Relaxed surfaces of HS2Cd2Br (P21/m)

Miller indices refer to the conventional cell with roughly a = 4.1 Å, b = 4.1 Å, c = 17.1 Å, beta = 88.0°. A slab's termination, or an adsorbate's site, needn't be the most stable one. Unless it was free, the lattice is the bulk crystal's, which may come from another functional.

A (001) slab (2 Br, 4 Cd, 2 H and 4 S atoms), relaxed in r2SCAN+rVV10:
12
Lattice="4.1265 0 0 0 4.1355 0 0 0 29.0022" pbc="T T F"
Br 3.095 2.806 7.163
Cd 3.095 0.74 8.775
S 1.032 0.731 10.238
Cd 1.032 2.791 11.702
S 3.095 2.944 13.187
H 3.095 1.661 13.6
H 1.032 2.474 15.402
S 1.032 1.191 15.815
Cd 3.095 1.344 17.3
S 3.095 3.405 18.764
Cd 1.032 3.396 20.227
Br 1.032 1.329 21.839

A (001) slab (2 Br, 4 Cd, 2 H and 4 S atoms), relaxed in r2SCAN+rVV10:
12
Lattice="4.1265 0 0 0 4.1355 0 0 0 29.7133" pbc="T T F"
H 1.032 1.799 7.099
S 1.032 0.549 7.601
Cd 3.095 0.771 9.083
S 3.095 2.825 10.549
Cd 1.032 2.802 12.008
Br 1.032 0.736 13.612
Br 3.095 2.799 16.101
Cd 3.095 0.733 17.705
S 1.032 0.71 19.165
Cd 1.032 2.764 20.63
S 3.095 2.986 22.113
H 3.095 1.736 22.614

A (001) slab (4 Br, 8 Cd, 4 H and 8 S atoms), relaxed in r2SCAN+rVV10 with the first 14 atoms held:
24
Lattice="4.1265 0 0 0 4.1355 0 0 0 46.1168" pbc="T T F"
H 3.095 1.658 13.61
H 1.032 2.477 15.392
S 1.032 1.196 15.807
Cd 3.095 1.35 17.289
S 3.095 3.41 18.75
Cd 1.032 3.402 20.209
Br 1.032 1.335 21.812
Br 3.095 3.401 24.305
Cd 3.095 1.334 25.908
S 1.032 1.326 27.367
Cd 1.032 3.386 28.828
S 3.095 3.54 30.31
H 3.095 2.259 30.725
H 1.032 3.078 32.506
Br 3.095 2.803 7.171
Cd 3.095 0.737 8.781
S 1.032 0.724 10.244
Cd 1.032 2.784 11.708
S 3.095 2.939 13.192
S 1.032 1.797 32.925
Cd 3.095 1.952 34.409
S 3.095 4.012 35.873
Cd 1.032 3.999 37.336
Br 1.032 1.933 38.946
